Relaxed point defects in ZrMnAl (Cmcm)

Each is one defect in a periodic cell, named by the atoms that it adds and removes. Nearby atoms may have rearranged, and its site needn't be the most stable one. Unless it was free, the lattice is the bulk crystal's, which may come from another functional.

One Zr vacancy (Al16Mn16Zr15, net moment 2 μB), relaxed in r2SCAN:
47
Lattice="-2.6469 -4.5822 8.5605 2.6469 4.5822 8.5605 -5.3075 9.1725 0" pbc="T T T"
Mn -3.956 5.339 2.149
Al -5.34 7.496 2.143
Mn -1.323 0.705 2.18
Al -2.722 2.931 2.181
Zr -0.037 3.115 3.737
Zr -2.675 7.698 3.777
Al -2.652 4.576 4.297
Al -5.288 9.171 4.279
Zr -2.609 1.463 4.82
Zr -5.272 6.058 4.812
Mn -1.315 -0.715 6.355
Al 0.042 1.661 6.424
Mn -1.341 3.821 6.421
Mn -4.002 3.883 6.44
Mn 1.295 3.878 6.424
Al -2.596 6.24 6.44
Mn -4.004 8.402 6.434
Mn -1.344 8.464 6.42
Zr -2.631 1.377 8.095
Zr -5.324 6.086 8.066
Zr 0.095 6.1 8.086
Zr -2.631 10.631 8.052
Al -2.645 4.579 8.555
Al -5.298 9.182 8.562
Al -0.014 9.172 8.565
Al -2.665 13.688 8.567
Zr -5.328 3.109 9.067
Zr -0.029 3.109 9.062
Zr -2.678 7.711 9.077
Mn -3.993 0.733 10.719
Mn -1.249 0.805 10.721
Al -2.699 2.931 10.685
Mn -6.606 5.268 10.727
Mn -3.962 5.347 10.681
Mn -1.303 5.297 10.681
Al -5.301 7.528 10.724
Mn -3.953 9.875 10.711
Zr -0.044 3.119 12.311
Zr -2.676 7.705 12.348
Al -2.666 4.597 12.818
Al -5.303 9.167 12.852
Zr -5.28 6.059 13.348
Zr -2.618 1.45 13.355
Mn -1.369 3.83 14.92
Al 0.042 1.651 14.986
Al -2.624 6.243 14.987
Mn -3.997 8.436 14.994

One Mn vacancy (Al16Mn15Zr16, net moment 4.2 μB), relaxed in r2SCAN:
47
Lattice="-2.6469 -4.5822 8.5605 2.6469 4.5822 8.5605 -5.3075 9.1725 0" pbc="T T T"
Mn -1.297 0.751 2.122
Al -2.697 2.927 2.144
Mn -3.955 5.355 2.133
Al -5.355 7.518 2.134
Zr -0.064 3.12 3.711
Zr -2.693 7.705 3.762
Al 0.004 0.023 4.281
Al -2.649 4.591 4.275
Zr -2.603 1.478 4.796
Zr -5.276 6.047 4.788
Mn -1.34 -0.696 6.42
Al 0.098 1.721 6.42
Mn -3.995 3.892 6.42
Mn -1.304 3.854 6.42
Al -2.614 6.254 6.42
Mn -4.004 8.442 6.42
Mn -1.353 8.472 6.42
Zr -2.603 1.478 8.044
Zr -5.276 6.047 8.053
Zr 0.006 6.063 8.083
Zr -2.619 10.625 8.065
Al 2.599 4.548 8.519
Al 0.004 0.023 8.56
Al -2.649 4.591 8.565
Zr -2.682 -1.479 9.06
Zr -5.343 3.128 9.067
Zr -0.064 3.12 9.13
Zr -2.693 7.705 9.078
Mn -3.957 0.707 10.696
Mn -1.297 0.751 10.719
Al -2.697 2.927 10.697
Mn -6.607 5.28 10.678
Mn -1.311 5.289 10.705
Mn -3.955 5.355 10.708
Al -5.355 7.518 10.707
Mn -3.96 9.862 10.723
Zr -0.035 3.104 12.342
Zr -2.696 7.71 12.335
Al -2.651 4.584 12.844
Al -0.048 -0.034 12.882
Zr -2.641 1.481 13.319
Zr -5.266 6.043 13.336
Al 0.023 1.642 14.981
Mn -1.35 3.808 14.981
Al -2.61 6.246 14.981
Mn -3.984 8.432 14.981
Al -2.651 4.584 17.118

One Al vacancy (Al15Mn16Zr16, net moment 0.5 μB), relaxed in r2SCAN:
47
Lattice="-2.6469 -4.5822 8.5605 2.6469 4.5822 8.5605 -5.3075 9.1725 0" pbc="T T T"
Mn -1.307 0.755 2.14
Al -2.692 2.938 2.14
Mn -3.956 5.35 2.14
Al -5.349 7.517 2.14
Zr -0.033 3.144 3.77
Zr -2.713 7.698 3.8
Al 0.002 0.008 4.279
Al -2.65 4.599 4.281
Zr -2.621 1.464 4.783
Zr -5.265 6.054 4.802
Mn -1.344 -0.696 6.414
Al 0.04 1.665 6.412
Mn -1.351 3.836 6.419
Mn -3.994 3.88 6.439
Mn 1.303 3.886 6.427
Mn -4.002 8.416 6.415
Mn -1.347 8.462 6.401
Al -2.621 6.231 6.455
Zr -2.624 1.466 8.031
Zr -2.618 10.636 8.039
Zr 0.026 6.046 8.058
Zr -5.269 6.056 8.054
Al -2.645 -4.574 8.562
Al -5.297 0.017 8.559
Al -2.662 4.522 8.594
Al -5.303 9.176 8.557
Zr -5.36 3.116 9.04
Zr -2.68 -1.438 9.071
Zr 0.003 3.112 9.062
Zr -2.691 7.705 9.075
Mn -3.942 0.82 10.701
Mn -1.289 0.82 10.701
Mn -1.319 5.25 10.701
Mn -6.609 5.294 10.701
Mn -3.952 5.343 10.701
Al -5.344 7.524 10.701
Mn -3.963 9.883 10.701
Zr 0.003 3.112 12.34
Zr -2.691 7.705 12.326
Al -2.662 4.522 12.807
Al -5.303 9.176 12.845
Zr -5.269 6.056 13.347
Zr -2.624 1.466 13.37
Al -2.621 6.231 14.947
Al 0.04 1.665 14.989
Mn -1.351 3.836 14.982
Mn -4.002 8.416 14.987
